Relaxed surfaces of IrRhB2 (Pmma)

Miller indices refer to the conventional cell with roughly a = 4.1 Å, b = 3.4 Å, c = 5.9 Å. A slab's termination, or an adsorbate's site, needn't be the most stable one. Unless it was free, the lattice is the bulk crystal's, which may come from another functional.

A (211) slab (24 B, 12 Ir and 12 Rh atoms), relaxed in r2SCAN:
48
Lattice="6.8101 0 0 3.3823 7.1841 0 0 0 23.3065" pbc="T T F"
Ir 3.387 6.284 7.35
Rh 6.795 6.311 7.321
B 8.506 4.971 7.44
B 6.8 1.334 7.516
B 5.092 4.979 7.46
B 3.41 1.295 7.617
Rh 3.389 3.459 7.699
Ir 6.823 3.488 7.715
Rh 1.697 1.481 8.732
Ir 5.109 1.515 8.739
B 5.1 3.719 8.976
B 8.51 3.703 8.986
B 3.408 0.05 9.144
B 6.81 0.059 9.149
Ir 5.106 5.86 9.488
Rh 8.479 5.856 9.483
Ir 3.38 3.843 10.527
Rh 6.798 3.848 10.552
B 1.686 2.488 10.749
B 5.1 2.488 10.763
B 3.382 6.01 10.86
B 6.787 6.015 10.853
Rh 3.391 1.063 11.022
Ir 6.818 1.066 11.041
Rh 5.087 6.231 12.284
Ir 8.471 6.229 12.265
B 5.097 1.284 12.447
B 1.691 1.28 12.453
B 3.378 4.806 12.544
B 6.793 4.807 12.557
Rh 1.68 3.447 12.755
Ir 5.099 3.452 12.78
Ir 3.373 1.434 13.818
Rh 6.81 1.438 13.823
B 1.688 0.061 14.163
B 5.096 0.052 14.158
B 3.379 3.576 14.331
B 6.779 3.592 14.32
Ir 3.37 5.78 14.567
Rh 6.782 5.814 14.575
Rh 5.09 3.835 15.608
Ir 8.465 3.807 15.592
B 5.069 5.999 15.689
B 3.387 2.316 15.847
B 8.489 5.961 15.791
B 6.783 2.323 15.867
Rh 1.684 0.984 15.986
Ir 5.092 1.01 15.957

A (211) slab with H2O added as an adsorbate (24 B, 2 H, 12 Ir, 1 O and 12 Rh atoms), relaxed in r2SCAN with the first 24 atoms held:
51
Lattice="6.8101 0 0 3.3823 7.1841 0 0 0 23.3065" pbc="T T F"
Ir 3.387 6.284 6.1
Rh 6.795 6.311 6.071
B 5.092 4.979 6.21
B 8.506 4.971 6.19
B 6.8 1.334 6.266
B 3.41 1.295 6.367
Rh 3.389 3.459 6.449
Ir 6.823 3.488 6.465
Rh 1.697 1.481 7.482
Ir 5.109 1.515 7.489
B 5.1 3.719 7.726
B 8.51 3.703 7.736
B 3.408 0.05 7.894
B 6.81 0.059 7.899
Ir 5.106 5.86 8.238
Rh 8.479 5.856 8.233
Ir 3.38 3.843 9.277
Rh 6.798 3.848 9.302
B 1.686 2.488 9.499
B 5.1 2.488 9.513
B 3.382 6.01 9.61
B 6.787 6.015 9.603
Rh 3.391 1.063 9.772
Ir 6.818 1.066 9.791
Rh 5.087 6.231 11.034
Ir 8.471 6.23 11.017
B 1.691 1.281 11.191
B 5.097 1.282 11.213
B 3.38 4.807 11.29
B 6.791 4.807 11.306
Ir 5.098 3.444 11.533
Rh 1.681 3.453 11.497
Ir 3.353 1.434 12.57
Rh 6.83 1.438 12.579
B 1.686 0.05 12.925
B 5.096 0.055 12.906
B 3.382 3.575 13.081
B 6.775 3.592 13.068
Ir 3.375 5.776 13.315
Rh 6.777 5.81 13.322
Ir 8.464 3.814 14.326
Rh 5.091 3.835 14.371
B 5.07 5.988 14.451
B 8.49 5.977 14.528
B 3.397 2.31 14.592
B 6.778 2.32 14.612
Ir 5.092 1.015 14.701
Rh 1.692 0.972 14.769
O 1.739 1.121 17.097
H 1.422 2.026 17.21
H 2.688 1.17 17.266

A (211) slab with NH3 added as an adsorbate (24 B, 3 H, 12 Ir, 1 N and 12 Rh atoms), relaxed in r2SCAN with the first 24 atoms held:
52
Lattice="6.8101 0 0 3.3823 7.1841 0 0 0 23.3065" pbc="T T F"
Ir 3.387 6.284 6.1
Rh 6.795 6.311 6.071
B 5.092 4.979 6.21
B 8.506 4.971 6.19
B 6.8 1.334 6.266
B 3.41 1.295 6.367
Rh 3.389 3.459 6.449
Ir 6.823 3.488 6.465
Rh 1.697 1.481 7.482
Ir 5.109 1.515 7.489
B 5.1 3.719 7.726
B 8.51 3.703 7.736
B 3.408 0.05 7.894
B 6.81 0.059 7.899
Ir 5.106 5.86 8.238
Rh 8.479 5.856 8.233
Ir 3.38 3.843 9.277
Rh 6.798 3.848 9.302
B 1.686 2.488 9.499
B 5.1 2.488 9.513
B 3.382 6.01 9.61
B 6.787 6.015 9.603
Rh 3.391 1.063 9.772
Ir 6.818 1.066 9.791
Rh 5.085 6.239 11.03
Ir 8.471 6.228 11.014
B 1.689 1.276 11.226
B 5.097 1.284 11.178
B 3.377 4.806 11.289
B 6.794 4.806 11.303
Rh 1.682 3.429 11.514
Ir 5.099 3.464 11.512
Ir 3.416 1.439 12.576
Rh 6.768 1.442 12.584
B 5.095 0.034 12.93
B 1.689 0.081 12.901
B 3.374 3.58 13.075
B 6.786 3.6 13.058
Ir 3.362 5.784 13.303
Rh 6.782 5.816 13.308
Rh 5.092 3.857 14.323
Ir 8.466 3.812 14.361
B 5.066 6.027 14.425
B 8.483 5.95 14.532
B 3.374 2.329 14.602
B 6.787 2.34 14.609
Rh 1.683 0.998 14.719
Ir 5.08 1.025 14.778
N 5.159 1.018 16.964
H 5.866 0.366 17.282
H 4.262 0.743 17.344
H 5.392 1.944 17.302

A (211) slab with NH3 added as an adsorbate (24 B, 3 H, 12 Ir, 1 N and 12 Rh atoms), relaxed in r2SCAN with the first 24 atoms held:
52
Lattice="6.8101 0 0 3.3823 7.1841 0 0 0 23.3065" pbc="T T F"
Ir 3.387 6.284 6.1
Rh 6.795 6.311 6.071
B 5.092 4.979 6.21
B 8.506 4.971 6.19
B 6.8 1.334 6.266
B 3.41 1.295 6.367
Rh 3.389 3.459 6.449
Ir 6.823 3.488 6.465
Rh 1.697 1.481 7.482
Ir 5.109 1.515 7.489
B 5.1 3.719 7.726
B 8.51 3.703 7.736
B 3.408 0.05 7.894
B 6.81 0.059 7.899
Ir 5.106 5.86 8.238
Rh 8.479 5.856 8.233
Ir 3.38 3.843 9.277
Rh 6.798 3.848 9.302
B 1.686 2.488 9.499
B 5.1 2.488 9.513
B 3.382 6.01 9.61
B 6.787 6.015 9.603
Rh 3.391 1.063 9.772
Ir 6.818 1.066 9.791
Rh 5.088 6.23 11.033
Ir 8.473 6.234 11.017
B 1.691 1.285 11.186
B 5.098 1.282 11.22
B 3.38 4.807 11.29
B 6.791 4.807 11.306
Ir 5.097 3.441 11.535
Rh 1.68 3.459 11.496
Ir 3.342 1.438 12.569
Rh 6.84 1.441 12.579
B 1.689 0.047 12.922
B 5.097 0.061 12.906
B 3.384 3.573 13.085
B 6.774 3.591 13.07
Ir 3.38 5.779 13.312
Rh 6.777 5.812 13.315
Ir 8.464 3.822 14.321
Rh 5.092 3.839 14.374
B 5.073 5.99 14.451
B 8.492 5.986 14.526
B 3.397 2.308 14.606
B 6.78 2.318 14.623
Ir 5.093 1.022 14.701
Rh 1.698 0.984 14.789
N 1.634 0.901 16.999
H 0.806 0.405 17.306
H 2.457 0.435 17.36
H 1.603 1.845 17.365

A (101) slab (12 B, 6 Ir and 6 Rh atoms), relaxed in r2SCAN with the first 12 atoms held:
24
Lattice="3.4164 0 0 0 7.168 0 0 0 23.2855" pbc="T T F"
Ir 1.708 2.157 6.079
B 0 3.486 6.149
B 1.708 7.133 6.274
Ir 1.708 5.001 6.454
Rh 0 6.974 7.504
B 0 4.76 7.725
B 1.708 1.212 7.882
Rh 0 2.613 8.209
Ir 1.708 4.606 9.276
B 1.708 2.421 9.548
B 0 6.005 9.548
Ir 1.708 0.236 9.82
Rh 0 2.251 10.998
B 0 0.026 11.226
B 1.708 3.657 11.256
Rh 0 5.017 11.522
Ir 1.708 7.026 12.607
B 0 1.225 12.9
B 1.708 4.88 13.068
Ir 1.708 2.695 13.282
Rh 0 4.641 14.35
B 0 2.477 14.415
B 1.708 6.122 14.581
Rh 0 0.281 14.736

A (101) slab (12 B, 6 Ir and 6 Rh atoms), relaxed in r2SCAN with the first 12 atoms held:
24
Lattice="3.4164 0 0 0 7.168 0 0 0 23.2855" pbc="T T F"
Rh 0 0.215 6.062
B 1.708 6.053 6.221
B 0 2.412 6.394
Rh 0 4.573 6.459
Ir 1.708 2.628 7.534
B 1.708 4.817 7.745
B 0 1.169 7.9
Ir 1.708 6.971 8.187
Rh 0 4.967 9.276
B 0 0 9.559
B 1.708 3.584 9.559
Rh 0 2.201 9.842
Ir 1.708 0.18 11.016
B 1.708 2.393 11.24
B 0 5.925 11.299
Ir 1.708 4.565 11.505
Rh 0 2.568 12.584
B 1.708 1.158 12.917
B 0 4.701 13.091
Rh 0 6.909 13.324
Ir 1.708 4.933 14.354
B 1.708 7.064 14.543
Ir 1.708 2.089 14.719
B 0 3.416 14.65

A (101) slab with H2O added as an adsorbate (24 B, 2 H, 12 Ir, 1 O and 12 Rh atoms), relaxed in r2SCAN with the first 24 atoms held:
51
Lattice="6.8328 0 0 0 7.168 0 0 0 23.2855" pbc="T T F"
Rh 0 0.215 6.062
Rh 3.416 0.215 6.062
B 1.708 6.053 6.221
B 5.125 6.053 6.221
B 0 2.412 6.394
B 3.416 2.412 6.394
Rh 0 4.573 6.459
Rh 3.416 4.573 6.459
Ir 1.708 2.628 7.534
Ir 5.125 2.628 7.534
B 1.708 4.817 7.745
B 5.125 4.817 7.745
B 0 1.169 7.9
B 3.416 1.169 7.9
Ir 1.708 6.971 8.187
Ir 5.125 6.971 8.187
Rh 0 4.967 9.276
Rh 3.416 4.967 9.276
B 0 0 9.559
B 3.416 0 9.559
B 1.708 3.584 9.559
B 5.125 3.584 9.559
Rh 0 2.201 9.842
Rh 3.416 2.201 9.842
Ir 1.708 0.182 11.017
Ir 5.124 0.182 11.014
B 1.709 2.392 11.23
B 5.124 2.385 11.261
B 0 5.923 11.296
B 3.417 5.924 11.296
Ir 1.708 4.572 11.49
Ir 5.125 4.551 11.511
Rh 0.029 2.566 12.589
Rh 3.388 2.565 12.59
B 1.705 1.147 12.937
B 5.123 1.165 12.917
B 3.426 4.706 13.084
B 6.822 4.705 13.085
Rh 3.421 6.909 13.313
Rh 6.825 6.908 13.313
Ir 1.707 4.948 14.326
Ir 5.123 4.944 14.368
B 1.706 7.07 14.52
B 3.424 3.426 14.631
B 6.822 3.426 14.635
B 5.124 7.083 14.553
Ir 5.123 2.107 14.712
Ir 1.706 2.093 14.762
O 1.777 2.284 17.082
H 1.537 3.214 17.193
H 2.727 2.251 17.255

A (101) slab with H2O added as an adsorbate (24 B, 2 H, 12 Ir, 1 O and 12 Rh atoms), relaxed in r2SCAN with the first 24 atoms held:
51
Lattice="6.8328 0 0 0 7.168 0 0 0 23.2855" pbc="T T F"
Ir 1.708 2.157 6.079
Ir 5.125 2.157 6.079
B 0 3.486 6.149
B 3.416 3.486 6.149
B 1.708 7.133 6.274
B 5.125 7.133 6.274
Ir 1.708 5.001 6.454
Ir 5.125 5.001 6.454
Rh 0 6.974 7.504
Rh 3.416 6.974 7.504
B 0 4.76 7.725
B 3.416 4.76 7.725
B 1.708 1.212 7.882
B 5.125 1.212 7.882
Rh 0 2.613 8.209
Rh 3.416 2.613 8.209
Ir 1.708 4.606 9.276
Ir 5.125 4.606 9.276
B 1.708 2.421 9.548
B 5.125 2.421 9.548
B 0 6.005 9.548
B 3.416 6.005 9.548
Ir 1.708 0.236 9.82
Ir 5.125 0.236 9.82
Rh 0 2.249 11
Rh 3.416 2.251 10.995
B 0 0.026 11.216
B 3.416 0.03 11.235
B 1.708 3.658 11.251
B 5.125 3.657 11.251
Rh 0 5.013 11.515
Rh 3.417 5.024 11.529
Ir 1.691 7.032 12.611
Ir 5.141 7.033 12.611
B 0.001 1.235 12.916
B 3.416 1.223 12.893
B 1.713 4.879 13.059
B 5.119 4.881 13.062
Ir 1.712 2.698 13.282
Ir 5.121 2.698 13.281
Rh 0.001 4.637 14.33
B 0 2.485 14.414
B 3.416 2.471 14.42
Rh 3.417 4.642 14.364
B 1.72 6.121 14.569
B 5.114 6.124 14.572
Rh 3.417 0.282 14.728
Rh 0 0.287 14.774
O 0 0.079 17.099
H 0.591 6.488 17.18
H 5.951 6.886 17.251

A (101) slab with NH3 added as an adsorbate (24 B, 3 H, 12 Ir, 1 N and 12 Rh atoms), relaxed in r2SCAN with the first 24 atoms held:
52
Lattice="6.8328 0 0 0 7.168 0 0 0 23.2855" pbc="T T F"
Rh 0 0.215 6.062
Rh 3.416 0.215 6.062
B 1.708 6.053 6.221
B 5.125 6.053 6.221
B 0 2.412 6.394
B 3.416 2.412 6.394
Rh 0 4.573 6.459
Rh 3.416 4.573 6.459
Ir 1.708 2.628 7.534
Ir 5.125 2.628 7.534
B 1.708 4.817 7.745
B 5.125 4.817 7.745
B 0 1.169 7.9
B 3.416 1.169 7.9
Ir 1.708 6.971 8.187
Ir 5.125 6.971 8.187
Rh 0 4.967 9.276
Rh 3.416 4.967 9.276
B 0 0 9.559
B 3.416 0 9.559
B 1.708 3.584 9.559
B 5.125 3.584 9.559
Rh 0 2.201 9.842
Rh 3.416 2.201 9.842
Ir 1.708 0.185 11.013
Ir 5.125 0.182 11.014
B 5.125 2.394 11.227
B 1.708 2.386 11.265
B 0.001 5.924 11.295
B 3.416 5.924 11.295
Ir 1.708 4.548 11.515
Ir 5.125 4.579 11.487
Rh 3.459 2.571 12.591
Rh 6.79 2.571 12.591
B 5.124 1.149 12.93
B 1.708 1.175 12.915
B 0.014 4.708 13.085
B 3.402 4.708 13.085
Rh 0.01 6.916 13.306
Rh 3.406 6.916 13.305
Ir 5.124 4.961 14.317
Ir 1.708 4.951 14.375
B 5.125 7.08 14.5
B 0.008 3.43 14.645
B 3.409 3.429 14.647
B 1.708 7.09 14.562
Ir 1.708 2.115 14.712
Ir 5.124 2.113 14.787
N 5.135 2.072 16.975
H 4.295 1.621 17.316
H 5.946 1.561 17.303
H 5.173 3.018 17.335

A (101) slab with NH3 added as an adsorbate (24 B, 3 H, 12 Ir, 1 N and 12 Rh atoms), relaxed in r2SCAN with the first 24 atoms held:
52
Lattice="6.8328 0 0 0 7.168 0 0 0 23.2855" pbc="T T F"
Ir 1.708 2.157 6.079
Ir 5.125 2.157 6.079
B 0 3.486 6.149
B 3.416 3.486 6.149
B 1.708 7.133 6.274
B 5.125 7.133 6.274
Ir 1.708 5.001 6.454
Ir 5.125 5.001 6.454
Rh 0 6.974 7.504
Rh 3.416 6.974 7.504
B 0 4.76 7.725
B 3.416 4.76 7.725
B 1.708 1.212 7.882
B 5.125 1.212 7.882
Rh 0 2.613 8.209
Rh 3.416 2.613 8.209
Ir 1.708 4.606 9.276
Ir 5.125 4.606 9.276
B 1.708 2.421 9.548
B 5.125 2.421 9.548
B 0 6.005 9.548
B 3.416 6.005 9.548
Ir 1.708 0.236 9.82
Ir 5.125 0.236 9.82
Rh 0 2.249 10.994
Rh 3.416 2.248 10.999
B 0 0.031 11.236
B 3.416 0.023 11.211
B 1.709 3.657 11.251
B 5.124 3.656 11.251
Rh 0 5.027 11.53
Rh 3.416 5.008 11.514
Ir 1.734 7.029 12.61
Ir 5.098 7.029 12.611
B 0 1.218 12.891
B 3.416 1.238 12.91
B 1.701 4.881 13.064
B 5.131 4.881 13.065
Ir 1.703 2.696 13.277
Ir 5.129 2.697 13.277
Rh 3.416 4.632 14.329
B 0 2.467 14.424
B 3.416 2.481 14.408
Rh 0 4.638 14.365
B 1.7 6.124 14.582
B 5.132 6.124 14.583
Rh 0 0.278 14.725
Rh 3.416 0.28 14.794
N 3.41 0.351 17.003
H 4.243 0.812 17.345
H 2.596 0.851 17.338
H 3.385 6.574 17.366

A (111) slab (16 B, 8 Ir and 8 Rh atoms), relaxed in r2SCAN with the first 17 atoms held:
32
Lattice="5.3241 0 0 2.1923 6.4476 0 0 0 23.9165" pbc="T T F"
B 3.678 0.545 6.353
Rh 2.867 4.421 6.941
Ir 1.885 1.189 6.986
B 5.241 0.016 7.113
B 6.376 3.258 7.11
Rh 4.573 2.121 7.331
Ir 5.582 5.223 7.367
B 2.619 2.751 8.235
B 3.63 5.919 8.207
Ir 5.011 0.11 9.317
Rh 6.107 3.317 9.309
B 4.228 2.159 9.511
B 5.324 5.383 9.511
Rh 2.349 1.001 9.713
Ir 3.445 4.207 9.705
B 5.794 1.626 10.708
B 6.89 4.85 10.708
Rh 3.949 2.234 11.686
Ir 5.032 5.489 11.705
B 2.093 1.074 11.93
B 3.201 4.295 11.935
Ir 1.291 3.142 12.042
Rh 2.381 6.363 12.108
B 4.795 3.725 13.145
B 3.728 0.544 13.196
Rh 1.816 1.249 14.069
Ir 2.807 4.326 14.069
B 6.324 3.222 14.245
B 5.231 0.024 14.304
Ir 4.522 2.063 14.426
Rh 5.486 5.311 14.462
B 3.654 5.923 15.016

A (111) slab with H2O added as an adsorbate (32 B, 2 H, 16 Ir, 1 O and 16 Rh atoms), relaxed in r2SCAN with the first 34 atoms held:
67
Lattice="-3.1318 6.4476 0 -7.5164 -6.4476 0 0 0 23.9165" pbc="T T F"
B -9.217 -0.511 6.385
B -3.893 -0.511 6.385
Rh -7.386 -1.123 6.944
Rh -2.062 -1.123 6.944
Ir -8.355 -4.377 6.979
Ir -6.162 2.07 6.979
B -6.548 -3.215 7.142
B -5.449 0.035 7.108
B -0.125 0.035 7.108
B -4.356 3.232 7.142
Ir -4.742 -2.099 7.341
Rh -8.866 1.253 7.337
Rh -3.542 1.253 7.337
Ir -2.549 4.348 7.341
B -6.962 0.555 8.222
B -1.638 0.555 8.222
B -8.093 -2.705 8.255
B -5.9 3.743 8.255
Ir -6.264 -3.305 9.317
Rh -10.492 -0.064 9.309
Rh -5.168 -0.064 9.309
Ir -4.071 3.143 9.317
B -4.385 -2.13 9.511
B -8.613 1.094 9.511
B -3.288 1.094 9.511
B -2.192 4.318 9.511
Ir -7.83 -0.954 9.705
Ir -2.505 -0.954 9.705
Rh -6.733 2.252 9.713
Rh -1.409 2.252 9.713
B -7.047 -4.821 10.708
B -5.95 -1.597 10.708
B -4.854 1.626 10.708
B -3.758 4.85 10.708
Ir -9.424 -2.219 11.72
Ir -4.101 -2.223 11.714
Rh -8.321 1 11.676
Rh -2.998 1.001 11.685
B -7.574 -1.04 11.911
B -2.241 -1.044 11.911
B -6.507 2.184 11.928
B -1.174 2.186 11.938
Rh -6.768 -3.128 12.071
Ir -5.683 0.137 12.062
Ir -0.35 0.138 12.077
Rh -4.573 3.313 12.064
B -4.954 -3.672 13.196
B -9.258 -0.505 13.221
B -3.93 -0.514 13.188
B -2.769 2.775 13.184
Ir -1.98 -1.211 14.034
Rh -8.322 -4.307 14.081
Ir -7.295 -1.178 14.055
Rh -6.136 2.112 14.07
B -5.463 0.04 14.226
B -6.527 -3.146 14.304
B -0.139 0.04 14.294
B -4.345 3.264 14.301
Ir -8.83 1.218 14.426
Ir -3.506 1.202 14.431
Rh -4.701 -2 14.471
Rh -2.512 4.438 14.471
B -1.711 0.562 15.06
B -7.053 0.573 15.234
O -6.645 0.474 16.775
H -5.712 0.775 16.81
H -6.651 -0.473 17.006

A (111) slab with H2O added as an adsorbate (32 B, 2 H, 16 Ir, 1 O and 16 Rh atoms), relaxed in r2SCAN with the first 34 atoms held:
67
Lattice="-3.1318 6.4476 0 -7.5164 -6.4476 0 0 0 23.9165" pbc="T T F"
B -6.97 0.545 6.353
B -1.646 0.545 6.353
Rh -4.649 -2.027 6.941
Rh -2.457 4.421 6.941
Ir -8.764 1.189 6.986
Ir -3.44 1.189 6.986
B -6.464 -3.19 7.11
B -5.407 0.016 7.113
B -0.083 0.016 7.113
B -4.272 3.258 7.11
Rh -8.267 -4.326 7.331
Rh -6.075 2.121 7.331
Ir -7.258 -1.225 7.367
Ir -1.934 -1.225 7.367
B -4.897 -3.697 8.235
B -9.21 -0.529 8.207
B -3.886 -0.529 8.207
B -2.705 2.751 8.235
Rh -6.733 -3.131 9.309
Ir -5.637 0.11 9.317
Ir -0.313 0.11 9.317
Rh -4.541 3.317 9.309
B -7.516 -1.065 9.511
B -2.192 -1.065 9.511
B -6.42 2.159 9.511
B -1.096 2.159 9.511
Ir -9.395 -2.24 9.705
Ir -4.071 -2.24 9.705
Rh -8.299 1.001 9.713
Rh -2.975 1.001 9.713
B -7.047 -4.821 10.708
B -5.95 -1.597 10.708
B -4.854 1.626 10.708
B -3.758 4.85 10.708
Ir -7.81 -0.961 11.702
Ir -2.487 -0.961 11.702
Rh -6.701 2.237 11.693
Rh -1.377 2.236 11.688
B -4.311 -2.154 11.926
B -8.555 1.075 11.929
B -3.229 1.073 11.917
B -2.126 4.296 11.932
Ir -6.224 -3.304 12.044
Ir -4.033 3.138 12.05
Rh -10.459 -0.082 12.108
Rh -5.134 -0.086 12.088
B -8.025 -2.72 13.148
B -6.916 0.549 13.189
B -1.592 0.546 13.212
B -5.845 3.718 13.175
Ir -4.695 -2.078 14.07
Rh -8.812 1.247 14.07
Rh -3.507 1.199 14.068
Ir -2.502 4.327 14.067
B -5.382 0.014 14.245
B -6.47 -3.21 14.266
B -0.085 0.024 14.302
B -4.292 3.184 14.264
Ir -8.292 -4.376 14.429
Rh -2.001 -1.151 14.459
Rh -7.34 -1.137 14.463
Ir -6.096 2.044 14.452
B -9.171 -0.523 15.017
B -3.826 -0.541 15.22
O -4.123 -0.393 16.784
H -4.47 0.513 16.9
H -4.847 -1.014 16.985

A (111) slab with H2O added as an adsorbate (32 B, 2 H, 16 Ir, 1 O and 16 Rh atoms), relaxed in r2SCAN with the first 34 atoms held:
67
Lattice="-3.1318 6.4476 0 -7.5164 -6.4476 0 0 0 23.9165" pbc="T T F"
B -6.97 0.545 6.353
B -1.646 0.545 6.353
Rh -4.649 -2.027 6.941
Rh -2.457 4.421 6.941
Ir -8.764 1.189 6.986
Ir -3.44 1.189 6.986
B -6.464 -3.19 7.11
B -5.407 0.016 7.113
B -0.083 0.016 7.113
B -4.272 3.258 7.11
Rh -8.267 -4.326 7.331
Rh -6.075 2.121 7.331
Ir -7.258 -1.225 7.367
Ir -1.934 -1.225 7.367
B -4.897 -3.697 8.235
B -9.21 -0.529 8.207
B -3.886 -0.529 8.207
B -2.705 2.751 8.235
Rh -6.733 -3.131 9.309
Ir -5.637 0.11 9.317
Ir -0.313 0.11 9.317
Rh -4.541 3.317 9.309
B -7.516 -1.065 9.511
B -2.192 -1.065 9.511
B -6.42 2.159 9.511
B -1.096 2.159 9.511
Ir -9.395 -2.24 9.705
Ir -4.071 -2.24 9.705
Rh -8.299 1.001 9.713
Rh -2.975 1.001 9.713
B -7.047 -4.821 10.708
B -5.95 -1.597 10.708
B -4.854 1.626 10.708
B -3.758 4.85 10.708
Ir -7.816 -0.961 11.7
Ir -2.489 -0.957 11.697
Rh -6.688 2.236 11.72
Rh -1.377 2.239 11.684
B -4.33 -2.138 11.931
B -8.575 1.074 11.926
B -3.236 1.078 11.927
B -2.135 4.296 11.933
Ir -6.225 -3.304 12.046
Ir -4.039 3.145 12.048
Rh -10.466 -0.085 12.106
Rh -5.141 -0.077 12.108
B -8.055 -2.724 13.148
B -5.886 3.744 13.129
B -6.962 0.552 13.164
B -1.612 0.557 13.192
Ir -4.733 -2.085 14.077
Rh -8.866 1.242 14.072
Rh -3.512 1.256 14.07
Ir -2.529 4.339 14.075
B -4.34 3.238 14.233
B -6.526 -3.22 14.253
B -5.434 0.025 14.298
B -0.107 0.029 14.309
Ir -8.332 -4.379 14.433
Rh -7.37 -1.127 14.447
Rh -2.043 -1.126 14.443
Ir -6.15 2.065 14.431
B -9.194 -0.524 15.044
B -3.863 -0.512 15.036
O -6.3 2.168 16.713
H -6.658 3.063 16.808
H -7.06 1.588 16.864

A (111) slab with NH3 added as an adsorbate (32 B, 3 H, 16 Ir, 1 N and 16 Rh atoms), relaxed in r2SCAN with the first 34 atoms held:
68
Lattice="-3.1318 6.4476 0 -7.5164 -6.4476 0 0 0 23.9165" pbc="T T F"
B -9.217 -0.511 6.385
B -3.893 -0.511 6.385
Rh -7.386 -1.123 6.944
Rh -2.062 -1.123 6.944
Ir -8.355 -4.377 6.979
Ir -6.162 2.07 6.979
B -6.548 -3.215 7.142
B -5.449 0.035 7.108
B -0.125 0.035 7.108
B -4.356 3.232 7.142
Ir -4.742 -2.099 7.341
Rh -8.866 1.253 7.337
Rh -3.542 1.253 7.337
Ir -2.549 4.348 7.341
B -6.962 0.555 8.222
B -1.638 0.555 8.222
B -8.093 -2.705 8.255
B -5.9 3.743 8.255
Ir -6.264 -3.305 9.317
Rh -10.492 -0.064 9.309
Rh -5.168 -0.064 9.309
Ir -4.071 3.143 9.317
B -4.385 -2.13 9.511
B -8.613 1.094 9.511
B -3.288 1.094 9.511
B -2.192 4.318 9.511
Ir -7.83 -0.954 9.705
Ir -2.505 -0.954 9.705
Rh -6.733 2.252 9.713
Rh -1.409 2.252 9.713
B -7.047 -4.821 10.708
B -5.95 -1.597 10.708
B -4.854 1.626 10.708
B -3.758 4.85 10.708
Ir -9.424 -2.219 11.72
Ir -4.1 -2.222 11.713
Rh -8.319 0.999 11.674
Rh -2.998 1.002 11.684
B -7.571 -1.04 11.913
B -2.242 -1.043 11.912
B -6.506 2.184 11.926
B -1.176 2.185 11.94
Rh -6.77 -3.13 12.071
Ir -5.681 0.137 12.064
Ir -0.351 0.138 12.077
Rh -4.572 3.316 12.063
B -4.954 -3.671 13.191
B -9.257 -0.508 13.218
B -3.938 -0.513 13.194
B -2.771 2.774 13.184
Ir -1.985 -1.21 14.036
Rh -8.325 -4.307 14.084
Ir -7.296 -1.176 14.055
Rh -6.14 2.111 14.062
B -5.477 0.044 14.24
B -6.532 -3.145 14.305
B -0.14 0.039 14.293
B -4.354 3.263 14.304
Ir -8.835 1.219 14.418
Ir -3.51 1.203 14.428
Rh -4.709 -2.002 14.471
Rh -2.518 4.439 14.47
B -1.716 0.563 15.059
B -7.061 0.574 15.261
N -6.735 0.532 16.819
H -5.74 0.329 16.936
H -6.939 1.436 17.242
H -7.283 -0.192 17.281

A (111) slab with NH3 added as an adsorbate (32 B, 3 H, 16 Ir, 1 N and 16 Rh atoms), relaxed in r2SCAN with the first 34 atoms held:
68
Lattice="-3.1318 6.4476 0 -7.5164 -6.4476 0 0 0 23.9165" pbc="T T F"
B -6.97 0.545 6.353
B -1.646 0.545 6.353
Rh -4.649 -2.027 6.941
Rh -2.457 4.421 6.941
Ir -8.764 1.189 6.986
Ir -3.44 1.189 6.986
B -6.464 -3.19 7.11
B -5.407 0.016 7.113
B -0.083 0.016 7.113
B -4.272 3.258 7.11
Rh -8.267 -4.326 7.331
Rh -6.075 2.121 7.331
Ir -7.258 -1.225 7.367
Ir -1.934 -1.225 7.367
B -4.897 -3.697 8.235
B -9.21 -0.529 8.207
B -3.886 -0.529 8.207
B -2.705 2.751 8.235
Rh -6.733 -3.131 9.309
Ir -5.637 0.11 9.317
Ir -0.313 0.11 9.317
Rh -4.541 3.317 9.309
B -7.516 -1.065 9.511
B -2.192 -1.065 9.511
B -6.42 2.159 9.511
B -1.096 2.159 9.511
Ir -9.395 -2.24 9.705
Ir -4.071 -2.24 9.705
Rh -8.299 1.001 9.713
Rh -2.975 1.001 9.713
B -7.047 -4.821 10.708
B -5.95 -1.597 10.708
B -4.854 1.626 10.708
B -3.758 4.85 10.708
Ir -7.809 -0.962 11.703
Ir -2.49 -0.959 11.699
Rh -6.702 2.237 11.693
Rh -1.377 2.236 11.689
B -4.313 -2.152 11.925
B -8.553 1.072 11.93
B -3.23 1.074 11.918
B -2.125 4.296 11.933
Ir -6.225 -3.307 12.044
Ir -4.032 3.14 12.049
Rh -10.458 -0.083 12.108
Rh -5.136 -0.083 12.089
B -8.023 -2.722 13.151
B -6.907 0.545 13.195
B -1.593 0.55 13.206
B -5.846 3.715 13.17
Ir -4.693 -2.075 14.064
Rh -8.806 1.245 14.074
Rh -3.505 1.195 14.065
Ir -2.499 4.326 14.069
B -6.464 -3.211 14.264
B -5.366 0.009 14.263
B -0.085 0.023 14.303
B -4.287 3.18 14.265
Ir -8.286 -4.382 14.433
Rh -1.997 -1.152 14.446
Rh -7.335 -1.138 14.464
Ir -6.089 2.043 14.451
B -9.167 -0.524 15.017
B -3.819 -0.545 15.251
N -4.021 -0.427 16.828
H -4.964 -0.074 17.004
H -3.346 0.224 17.227
H -3.921 -1.341 17.268
